Relaxed surfaces of TmAl2Ge2 (P4/nmm)

Miller indices refer to the conventional cell with roughly a = 4.2 Å, c = 10.9 Å. A slab's termination, or an adsorbate's site, needn't be the most stable one. Unless it was free, the lattice is the bulk crystal's, which may come from another functional.

A (001) slab (8 Al, 8 Ge and 4 Tm atoms), relaxed in r2SCAN with the first 8 atoms held:
20
Lattice="5.6732 0 0 0 5.6732 0 0 0 27.668" pbc="T T F"
Ge 4.255 0 11.826
Ge 1.418 2.837 11.826
Al 0 1.418 13.834
Al 2.837 1.418 13.834
Al 0 4.255 13.834
Al 2.837 4.255 13.834
Ge 1.418 0 15.842
Ge 4.255 2.837 15.842
Ge 2.837 1.418 8.641
Ge 2.837 4.255 8.641
Al 4.789 0 9.302
Al 0.884 2.837 9.302
Tm 1.471 0 11.17
Tm 4.202 2.837 11.17
Tm 4.307 0 16.498
Tm 1.366 2.837 16.498
Al 1.953 0 18.366
Al 3.721 2.837 18.366
Ge 0 1.418 19.027
Ge 0 4.255 19.027
